Relaxed surfaces of BiInO3 (Pbam)

Miller indices refer to the conventional cell with roughly a = 5.9 Å, b = 11.8 Å, c = 8.2 Å. A slab's termination, or an adsorbate's site, needn't be the most stable one. Unless it was free, the lattice is the bulk crystal's, which may come from another functional.

A (110) slab (16 Bi, 16 In and 48 O atoms), relaxed in r2SCAN with the first 32 atoms held:
80
Lattice="8.1888 0 0 0 13.2844 0 0 0 24.4954" pbc="T T F"
O 1.631 2.586 10.694
O 6.558 2.586 10.694
O 1.631 9.228 10.694
O 6.558 9.228 10.694
In 2.017 7.256 11.291
In 6.172 7.256 11.291
O 0 6.476 11.452
Bi 4.094 0.444 11.652
Bi 0 0.537 11.723
O 2.433 12.36 11.816
O 5.756 12.36 11.816
O 4.094 7.502 12.006
O 2.433 5.387 12.49
O 5.756 5.387 12.49
In 2.017 3.318 12.62
In 6.172 3.318 12.62
O 4.094 2.601 12.862
Bi 0 9.664 12.945
Bi 4.094 9.777 12.975
O 1.425 1.293 13.324
O 6.763 1.293 13.324
O 0 3.667 13.336
O 1.425 7.935 13.324
O 6.763 7.935 13.324
O 0 12.203 13.312
Bi 4.094 6.093 13.673
Bi 0 6.206 13.703
O 4.094 13.269 13.787
In 2.017 12.552 14.028
In 6.172 12.552 14.028
O 2.433 10.483 14.158
O 5.756 10.483 14.158
O 2.523 7.828 7.033
O 5.666 7.828 7.033
O 4.094 5.201 7.448
In 2.025 5.905 7.454
In 6.164 5.905 7.454
Bi 4.094 12.182 7.688
Bi 0 12.366 7.847
O 0 6.126 7.999
O 1.648 3.951 8.239
O 6.541 3.951 8.239
O 1.387 10.543 8.164
O 6.802 10.543 8.164
O 0 1.299 8.39
Bi 4.094 8.166 8.381
O 4.094 2.303 8.646
O 2.405 13.086 8.567
O 5.783 13.086 8.567
Bi 0 8.974 8.694
In 2.029 1.914 8.76
In 6.16 1.914 8.76
O 4.094 11.039 9.423
Bi 4.094 4.558 9.463
O 2.679 6.396 9.49
O 5.51 6.396 9.49
Bi 0 4.459 9.588
O 0 12.016 9.983
In 2.05 11.199 10.102
In 6.139 11.199 10.102
O 4.094 8.367 14.61
Bi 0 2.223 14.934
O 2.224 3.321 14.889
O 5.964 3.321 14.889
Bi 4.094 2.243 15.098
O 0 9.573 15.288
In 2.042 8.595 15.392
In 6.147 8.595 15.392
O 1.733 6.566 15.642
O 6.456 6.566 15.642
O 1.525 12.591 16.04
O 6.664 12.591 16.04
In 2.024 4.745 16.431
In 6.165 4.745 16.431
O 0 4.077 16.617
O 4.094 4.186 16.69
Bi 4.094 10.989 16.669
Bi 0 11.357 16.733
O 2.571 9.709 17.059
O 5.618 9.709 17.059

A (010) slab (8 Bi, 8 In and 24 O atoms), relaxed in r2SCAN with the first 16 atoms held:
40
Lattice="5.8609 0 0 0 8.1888 0 0 0 26.3816" pbc="T T F"
O 4.825 0 11.055
In 4.336 2.017 11.684
Bi 1.126 4.094 11.692
In 4.336 6.172 11.684
Bi 1.103 0 11.807
O 4.869 4.094 12.221
O 0 1.425 13.191
O 2.93 1.631 13.191
O 2.93 6.558 13.191
O 0 6.763 13.191
O 0.992 4.094 14.161
Bi 4.758 0 14.575
In 1.525 2.017 14.698
Bi 4.735 4.094 14.69
In 1.525 6.172 14.698
O 1.036 0 15.327
O 2.799 6.281 7.318
O 5.306 6.207 7.75
Bi 3.827 4.475 8.116
O 1.646 3.954 8.16
Bi 3.961 7.699 8.502
In 1.219 6.096 8.677
O 1.739 0.064 9.015
In 1.677 2.105 9.05
O 3.397 5.924 9.772
O 3.46 2.713 9.897
O 0.464 5.841 10.622
O 0.464 2.312 10.693
O 5.397 5.877 15.688
O 5.397 2.348 15.759
O 2.401 5.476 16.484
O 2.464 2.265 16.609
In 4.184 6.083 17.331
O 4.122 8.124 17.367
In 4.642 2.093 17.705
Bi 1.9 0.49 17.88
O 4.215 4.235 18.221
Bi 2.034 3.714 18.266
O 0.555 1.982 18.632
O 3.062 1.908 19.064

A (121) slab (24 Bi, 24 In and 72 O atoms), relaxed in r2SCAN with the first 47 atoms held:
120
Lattice="10.0701 0 0 -3.2479 15.2638 0 0 0 26.2997" pbc="T T F"
O 2.252 8.15 10.952
O -0.496 9.374 10.975
Bi 1.063 2.009 11.304
O 5.171 4.483 11.287
Bi 2.769 5.991 11.437
O 5.612 1.261 11.576
O 1.21 14.002 11.625
Bi 4.053 9.273 11.764
O 1.651 10.78 11.914
Bi 5.759 13.255 11.896
O 7.318 5.89 12.226
O 4.57 7.114 12.248
O -1.922 14.671 12.342
In 7.612 1.196 12.517
In -0.753 4.986 12.496
In 0.883 8.768 12.593
In 2.589 12.558 12.572
O 3.466 2.487 12.741
O 0.38 6.736 12.72
O 7.314 11.008 12.671
O 7.873 3.276 12.797
O 4.514 11.581 12.786
O 3.958 14.294 12.814
Bi 6.085 4.401 13.241
Bi 4.38 0.599 13.252
O 0.603 3.514 13.331
O 2.808 8.774 13.592
Bi 7.396 7.886 13.683
Bi -0.969 11.688 13.672
O 8.968 0.706 14.137
O 5.608 9.012 14.126
O 6.276 13.258 14.11
O 3.031 5.551 14.203
O -0.055 9.801 14.182
O 6.167 1.279 14.252
In 2.528 3.52 14.33
In 4.164 7.301 14.427
In 5.869 11.091 14.406
In -2.425 14.994 14.351
O 2.085 12.88 14.582
O 8.911 5.174 14.675
O 6.163 6.397 14.697
O 1.76 1.507 15.009
Bi 4.475 14.296 15.027
Bi -0.642 3.014 15.159
O -2.201 11.026 15.347
O -1.046 13.549 15.298
O 5.745 10.927 7.395
O -0.807 4.334 7.676
Bi 7.367 12.413 8.101
O 5.536 13.66 8.062
Bi 5.992 8.92 8.17
Bi 2.944 0.817 8.308
O 0.876 9.017 8.46
O 8.017 9.569 8.631
O 4.683 1.896 8.795
In 4.435 11.758 8.814
In 0.812 4.266 8.931
In 2.631 7.915 8.874
O 3.923 9.638 8.903
O 0.682 14.274 8.906
In 9.463 0.158 9.01
O 0.528 1.913 9.044
Bi 7.798 4.064 9.078
O 7.263 6.066 9.087
O 1.229 6.31 9.071
O -2.085 14.331 9.104
Bi -0.645 7.812 9.289
O 4.026 6.523 9.587
Bi 0.879 10.926 9.916
O 6.338 11.751 9.869
Bi 2.483 14.795 9.969
O 3.209 12.653 10.185
O 2.259 3.623 10.334
O -0.975 11.951 10.294
O 6.223 8.664 10.386
O 2.796 0.934 10.452
O -0.652 4.233 10.499
In 5.916 6.47 10.616
In 4.256 2.744 10.652
In 7.638 10.292 10.73
O 8.558 0.364 10.816
In -0.755 14.006 10.752
Bi 0.613 6.279 15.635
O 8.314 7.792 15.664
Bi 2.516 10.447 15.74
O 7.028 3.646 16
O 1.145 4.085 15.957
O 4.59 11.767 15.952
O 4.249 0.466 16.207
In 5.849 1.978 16.21
In 0.931 13.624 16.224
O 3.834 3.106 16.308
In 7.493 5.681 16.331
In -0.803 9.592 16.31
O 4.058 8.111 16.394
O 0.678 11.389 16.478
O -2.921 14.904 16.533
O 1.092 8.635 16.674
O 7.215 0.566 16.862
Bi 2.446 1.361 17.007
Bi -2.338 12.793 17.052
O -0.655 5.638 17.361
O 2.153 5.993 17.609
O -0.209 2.23 17.835
O 6.138 6.263 17.756
In 8.961 0.379 17.881
Bi 3.804 4.712 17.93
Bi 5.647 8.237 17.86
O 3.006 10.434 17.911
In 4.03 12.361 17.925
O 2.161 13.173 17.889
In 2.57 8.119 17.973
O -0.532 13.418 18.014
In 0.578 4.144 18.078
O -1.274 10.582 18.079
O 5.522 13.633 18.494
Bi 0.55 11.653 18.632
O 2.37 3.462 18.799
O 4.138 7.762 19.2

A (122) slab (32 Bi, 32 In and 96 O atoms), relaxed in r2SCAN with the first 64 atoms held:
160
Lattice="14.2989 0 0 -4.6896 13.6817 0 0 0 26.3642" pbc="T T F"
O 3.719 10.238 11.097
O 3.219 0.25 11.276
O 8.141 7.008 11.422
Bi 1.498 1.719 11.487
Bi 11.031 5.218 11.546
Bi 8.629 1.813 11.555
Bi 3.9 5.325 11.591
O -2.989 9.928 11.648
In 11.991 1.729 11.72
In 4.808 1.754 11.677
In 0.095 5.121 11.703
In 7.21 5.145 11.66
In 9.514 8.561 11.736
In -2.382 11.952 11.72
O 12.598 3.754 11.791
Bi 5.709 8.357 11.848
In 2.399 8.537 11.779
In 4.802 11.928 11.763
Bi -1.422 8.463 11.893
Bi 0.98 11.868 11.885
O 1.469 6.673 12.017
Bi 8.111 11.962 11.952
O 6.391 13.432 12.164
O 5.89 3.443 12.343
O 5.621 6.268 12.738
O 11.141 7.407 12.691
O 6.357 10.706 12.651
O 10.195 2.363 12.934
O 1.317 9.982 12.879
O -3.756 13.026 12.884
O 0.85 3.624 13.079
O 5.56 0.3 13.163
O -0.756 11.734 13.201
O 3.955 8.411 13.285
O 8.908 9.672 13.43
O 3.488 2.053 13.485
O 3.871 12.691 13.48
O -0.816 5.767 13.626
O 12.746 1.329 13.713
O 7.963 4.628 13.673
O -1.086 8.591 14.022
O 8.023 12.285 14.2
O 3.336 5.362 14.347
Bi 10.992 0.073 14.412
Bi 3.824 0.166 14.479
Bi 6.226 3.571 14.471
Bi -0.904 3.678 14.516
In 0.003 0.107 14.601
In 7.187 0.083 14.644
In 2.405 3.498 14.585
In 9.589 3.474 14.628
O 6.506 8.281 14.573
In 7.112 10.305 14.645
O 7.793 2.107 14.716
In 4.71 6.914 14.661
In 11.893 6.89 14.704
In -0.003 10.281 14.688
Bi 0.904 6.71 14.773
Bi 8.072 6.817 14.818
Bi 10.475 10.222 14.809
O 10.963 5.026 14.942
Bi 3.307 10.315 14.877
O 1.586 11.785 15.089
O 1.086 1.797 15.267
O 10.762 7.035 7.221
O 1.285 3.758 7.298
O 8.217 4.306 7.629
O 3.735 7.826 7.573
O 8.789 9.194 7.752
Bi 1.864 6.908 8.04
O 4.255 12.269 8.023
O 4.13 2.058 8.23
O -0.442 5.829 8.174
Bi 9.024 7.116 8.242
O 8.035 12.348 8.242
Bi -0.463 3.776 8.326
O 7.894 1.635 8.411
Bi 6.599 3.299 8.522
In -2.133 6.837 8.737
O 1.757 11.395 8.742
In 2.634 3.38 8.797
O -1.425 8.903 8.797
In 9.618 3.473 8.853
In 4.983 6.924 8.915
Bi 3.738 10.113 8.87
In 7.423 10.286 8.878
Bi 5.887 13.335 8.861
In 2.588 13.373 8.945
Bi 3.626 0.185 9.02
O 3.11 5.51 9.006
Bi 10.689 9.963 8.986
In 0.228 10.023 9.097
In 9.594 13.417 9.09
O 1.575 1.185 9.176
O 5.904 8.842 9.186
O 10.878 5.013 9.381
O 1.723 8.604 9.558
O 10.423 7.875 9.812
O -3.279 12.094 9.763
O 5.724 5.325 10.033
O 6.176 11.621 10.024
O 5.642 0.517 10.075
O 0.72 3.818 10.094
O 10.353 2.077 10.231
O 8.028 3.656 10.362
O 8.869 10.107 10.393
O 4.095 13.465 10.457
O -0.574 11.194 10.594
O 13.419 0.699 10.662
O 3.26 2.961 10.824
O -1.554 6.319 10.839
O 4.021 7.415 10.771
O 6.358 5.716 15.525
O 1.545 9.074 15.54
O 0.784 4.62 15.593
O 5.685 11.336 15.702
O 5.379 0.841 15.77
O -3.98 12.252 15.907
O 10.234 1.928 15.971
O 11.076 8.379 16.003
O 8.751 9.958 16.133
O 12.927 0.414 16.34
O -0.92 6.71 16.332
O 4.084 8.217 16.27
O -0.837 11.518 16.289
O 8.681 4.16 16.552
O 3.394 13.623 16.602
O 3.082 3.431 16.806
O 8.225 7.022 16.983
O 13.199 3.193 17.179
O 3.23 10.85 17.188
In 4.577 2.012 17.267
Bi 1.179 11.85 17.345
In 4.82 12.299 17.274
Bi 8.414 2.072 17.379
In -0.178 5.111 17.449
O 1.695 6.525 17.358
In -2.473 12.344 17.419
In 11.681 1.749 17.486
Bi 1.066 1.922 17.495
In 9.485 8.562 17.511
Bi 8.527 12.382 17.504
O 3.047 0.64 17.622
O 6.229 3.132 17.567
In 6.937 5.198 17.627
In 2.171 8.654 17.568
Bi -1.794 8.736 17.842
Bi 5.268 8.259 18.038
O -3.09 10.399 17.953
Bi 10.079 4.919 18.122
O 0.674 9.977 18.135
O 6.379 13.368 18.122
O 5.247 6.206 18.19
Bi 2.94 5.127 18.324
O -4.14 13.448 18.341
O 10.314 2.84 18.613
O 10.887 7.729 18.736
O 1.07 4.208 18.791
O 8.341 5 19.143
O 3.52 8.277 19.066

A (111) slab (24 Bi, 24 In and 72 O atoms), relaxed in r2SCAN with the first 44 atoms held:
120
Lattice="10.0701 0 0 3.4111 12.839 0 0 0 27.7157" pbc="T T F"
O 9.579 3.762 11.599
O 4.514 11.428 11.635
O 2.309 3.181 11.655
O 7.314 10.846 11.691
Bi 2.769 5.686 11.964
In 4.233 2.308 12.143
O 5.171 4.2 12.258
In 10.953 8.679 12.266
O 2.865 0.577 12.415
O 4.57 6.996 12.415
Bi 9.101 11.787 12.451
O 7.318 5.818 12.749
O 8.744 0.352 12.977
Bi 1.063 1.837 12.992
O 10.45 6.772 12.977
O 2.808 8.974 13.22
In 9.317 5.032 13.27
In 5.869 11.428 13.327
O 5.612 1.2 13.469
O 10.016 10.128 13.487
Bi 7.396 8.151 13.564
O 5.608 9.357 13.662
O 7.873 3.482 14.054
O 3.466 2.711 14.229
Bi 6.085 4.688 14.152
O 7.869 11.639 14.247
In 7.612 1.411 14.388
In 4.164 7.807 14.446
O 10.673 3.865 14.495
O 3.031 6.067 14.739
Bi 12.418 11.002 14.724
O 4.737 12.487 14.739
O 6.163 7.021 14.967
Bi 4.38 1.052 15.264
O 8.911 5.843 15.3
O 10.617 12.262 15.3
In 2.528 4.16 15.45
O 8.31 8.639 15.458
In 9.248 10.531 15.573
Bi 10.712 7.153 15.751
O 6.167 1.993 16.025
O 8.968 1.411 16.081
O 3.903 9.077 16.117
O 11.172 9.658 16.06
O 10.839 12.63 7.296
O 5.586 5.413 7.586
O 8.272 5.946 7.621
Bi 6.453 7.299 7.655
O 5.976 2.406 7.82
Bi 9.107 0.766 7.926
In 7.24 4.138 7.981
O 4.02 8.155 8.064
O 11.043 7.679 8.213
O 8.603 8.795 8.284
In 4.113 10.095 8.458
In 6.073 0.473 8.764
O 2.299 2.114 8.784
Bi 4.132 3.268 8.771
Bi 10.404 9.878 8.798
In 2.686 6.746 8.908
O 3.558 11.986 8.899
O 8.885 2.958 8.965
O 5.961 10.606 9.021
O 11.275 5.211 9.328
Bi 9.504 6.688 9.258
O 8.915 11.448 9.404
O 7.977 0.592 9.824
O 6.578 7.58 9.829
In 0.898 3.227 9.92
In 7.572 9.669 9.93
O 6.948 4.464 10.024
O 3.954 5.483 10.084
O 4.88 1.77 10.187
Bi 5.714 12.731 10.209
O 9.611 9.035 10.661
O 0.535 1.176 10.855
Bi 7.816 2.771 10.932
O 2.301 7.575 10.889
O 12.146 10.264 10.879
In 5.897 5.934 11.018
In 12.643 12.293 11.136
Bi 3.935 9.089 11.436
Bi 9.546 3.75 16.28
In 0.838 0.546 16.58
In 7.584 6.905 16.698
O 1.336 2.575 16.837
O 11.18 5.264 16.826
Bi 5.666 10.068 16.783
O 12.947 11.663 16.86
O 3.87 3.804 17.055
Bi 7.768 0.108 17.506
O 8.601 11.069 17.529
O 9.527 7.356 17.632
O 6.533 8.375 17.692
In 5.909 3.17 17.786
In 12.584 9.612 17.795
O 6.903 5.259 17.887
O 5.504 12.247 17.891
O 4.566 1.391 18.312
O 2.206 7.628 18.387
Bi 3.977 6.151 18.457
O 7.52 2.233 18.695
O 9.923 0.853 18.817
In 10.796 6.093 18.808
O 4.596 9.881 18.751
Bi 3.077 2.961 18.918
Bi 9.349 9.571 18.944
O 11.183 10.725 18.931
In 7.408 12.366 18.952
In 9.369 2.743 19.257
O 4.878 4.044 19.431
O 2.438 5.16 19.503
O 9.461 4.684 19.652
In 6.242 8.701 19.734
Bi 4.375 12.073 19.79
O 7.505 10.433 19.896
Bi 7.028 5.54 20.061
O 5.209 6.893 20.095
O 7.895 7.426 20.13
O 2.642 0.209 20.42

A (101) slab (24 Bi, 24 In and 72 O atoms), relaxed in r2SCAN with the first 44 atoms held:
120
Lattice="10.0701 0 0 0 11.9216 0 0 0 28.6956" pbc="T T F"
In 4.233 1.507 11.899
In 9.317 4.454 11.934
In 4.164 7.468 11.996
In 9.248 10.415 12.031
O 8.31 8.616 12.626
O 2.865 0 12.794
O 6.163 6.931 12.772
O 1.102 9.786 12.808
Bi 1.063 1.384 12.862
Bi 6.085 4.462 12.88
O 3.031 5.961 12.914
O 3.903 9.267 13.076
O 7.873 3.306 13.237
O 8.744 0 13.399
Bi 5.69 10.423 13.432
O 5.612 0.97 13.541
O 0.603 3.825 13.505
O 8.911 5.961 13.518
Bi 0.642 7.345 13.451
O 3.466 2.655 13.686
In 7.612 1.507 14.317
In 2.528 4.454 14.282
In 7.542 7.468 14.414
In 2.458 10.415 14.379
O 6.604 9.267 15.009
Bi 9.428 4.577 15.245
O 1.159 5.961 15.177
O 9.467 8.097 15.191
O 4.458 10.952 15.155
O 1.326 0 15.297
Bi 4.38 1.499 15.263
O 2.197 8.616 15.459
O 6.167 2.655 15.62
O 7.039 5.961 15.782
Bi 3.985 7.46 15.815
Bi 9.007 10.537 15.834
O 7.205 0 15.901
O 8.968 2.136 15.888
O 3.907 4.991 15.924
O 1.76 3.306 16.069
In 0.822 1.507 16.665
In 5.906 4.454 16.7
In 0.753 7.468 16.762
In 5.837 10.415 16.797
In 7.731 7.163 7.724
O 1.199 9.11 7.671
In 2.57 10.529 7.805
O 9.63 6.599 7.883
O 6.222 5.93 8.08
O 4.392 9.805 8.135
O 7.39 9.068 8.205
O 2.503 0.528 8.329
Bi 4.936 1.468 8.26
O 6.774 0.077 8.353
O 2.466 6.13 8.537
Bi 9.144 10.424 8.548
O 1.34 3.492 8.591
O 9.392 0.809 8.698
O 6.785 2.71 8.723
Bi 9.54 4.384 8.736
Bi 4.233 7.347 8.718
O 4.157 3.5 8.867
In 0.988 7.544 9.178
In 5.947 10.386 9.383
In 1.089 1.538 9.506
In 5.952 4.415 9.585
Bi 7.771 1.254 10.007
Bi 2.697 4.491 10.048
O 4.904 0.439 10.201
O 0.205 9.326 10.214
O 0.14 5.666 10.372
O 4.719 6.053 10.382
O 2.772 8.094 10.421
O 7.925 10.676 10.383
O 9.469 2.939 10.474
O 5.592 8.748 10.719
Bi 7.333 7.525 11.068
Bi 2.228 10.329 11.092
O 0.567 0.024 11.155
O 2.27 2.191 11.165
O 7.343 5.062 11.171
O 5.312 3.247 11.375
O 4.759 8.674 17.32
O 2.727 6.86 17.525
O 7.8 9.731 17.531
O 9.503 11.898 17.54
Bi 7.842 1.592 17.604
Bi 2.737 4.397 17.628
O 4.478 3.173 17.977
O 0.601 8.983 18.221
O 2.145 1.245 18.312
O 7.298 3.827 18.275
O 5.351 5.869 18.314
O 9.93 6.256 18.324
O 9.865 2.595 18.481
O 5.167 11.483 18.495
Bi 7.373 7.431 18.647
Bi 2.299 10.668 18.689
In 4.118 7.507 19.111
In 8.981 10.384 19.19
In 4.123 1.536 19.313
In 9.082 4.378 19.518
O 5.913 8.421 19.828
Bi 5.837 4.575 19.978
Bi 0.53 7.537 19.96
O 3.286 9.211 19.972
O 0.678 11.113 19.998
Bi 0.926 1.497 20.148
O 8.73 8.429 20.105
O 7.604 5.791 20.158
O 3.296 11.844 20.343
Bi 5.134 10.454 20.435
O 7.567 11.394 20.366
O 2.68 2.854 20.491
O 5.678 2.116 20.56
O 3.848 5.992 20.616
O 0.44 5.323 20.813
In 7.501 1.393 20.89
O 8.871 2.812 21.024
In 2.339 4.759 20.972
